Relaxed point defects in Ti2V2C3 (C2/m)

Each is one defect in a periodic cell, named by the atoms that it adds and removes. Nearby atoms may have rearranged, and its site needn't be the most stable one. Unless it was free, the lattice is the bulk crystal's, which may come from another functional.

Te in place of one C atom (C29TeTi20V20, net moment 2.8 μB), relaxed in r2SCAN:
70
Lattice="-3.7984 7.5525 -4.9564 -3.7984 -7.5525 -4.9564 -10.0649 0 0.0158" pbc="T T T"
Ti -14.008 0.002 -9.266
C -15.453 -1.533 -8.672
C -15.453 1.537 -8.671
C -10.425 0.002 -8.64
V -6.635 0.002 -8.357
V -11.659 -1.499 -8.151
V -11.659 1.503 -8.151
V -14.547 -1.942 -6.843
V -14.549 1.945 -6.842
V -14.853 -4.558 -6.687
V -9.84 -3.01 -6.705
V -9.837 0.002 -6.695
V -9.84 3.014 -6.705
V -14.853 4.562 -6.687
C -11.07 -4.514 -6.228
C -6.031 -3.08 -6.224
C -11.055 -1.502 -6.213
C -11.055 1.506 -6.213
C -6.031 3.084 -6.224
C -11.07 4.518 -6.228
Te -5.679 0.001 -6.121
Ti -12.512 -6.025 -5.652
Ti -12.512 6.029 -5.652
Ti -7.468 -4.557 -5.616
Ti -12.474 -3.027 -5.569
Ti -7.56 -1.636 -5.584
Ti -12.504 0.002 -5.583
Ti -7.56 1.64 -5.584
Ti -12.474 3.031 -5.569
Ti -7.468 4.561 -5.616
C -8.846 -6.041 -4.95
C -3.807 -4.541 -4.952
C -8.825 0.002 -4.955
C -3.807 4.546 -4.952
C -8.846 6.045 -4.95
C -8.857 -3.043 -4.935
C -3.784 -1.545 -4.925
C -3.784 1.549 -4.925
C -8.857 3.047 -4.936
Ti -5.183 -6.048 -4.296
Ti -10.217 -4.515 -4.331
Ti -5.168 -3.037 -4.274
Ti -10.212 -1.502 -4.275
Ti -10.212 1.506 -4.275
Ti -5.168 3.041 -4.274
Ti -10.217 4.519 -4.331
Ti -5.183 6.052 -4.296
C -6.628 -4.54 -3.676
C -11.631 -3.011 -3.667
C -6.623 -1.522 -3.669
C -11.651 0.002 -3.676
Ti -5.017 0.002 -3.744
C -6.623 1.526 -3.669
C -11.631 3.015 -3.667
C -6.628 4.544 -3.676
V -2.815 -4.512 -3.223
V -7.847 -3.033 -3.185
V -2.803 -1.516 -3.196
V -7.847 0.002 -3.204
V -2.803 1.52 -3.196
V -7.848 3.037 -3.185
V -2.815 4.517 -3.223
V -11.08 0.002 -1.752
V -6.048 -1.513 -1.726
V -6.048 1.517 -1.726
C -2.23 -1.492 -1.261
C -7.271 0.002 -1.267
C -2.23 1.496 -1.261
Ti -3.696 0.002 -0.687
C -10.086 0.002 -0.052
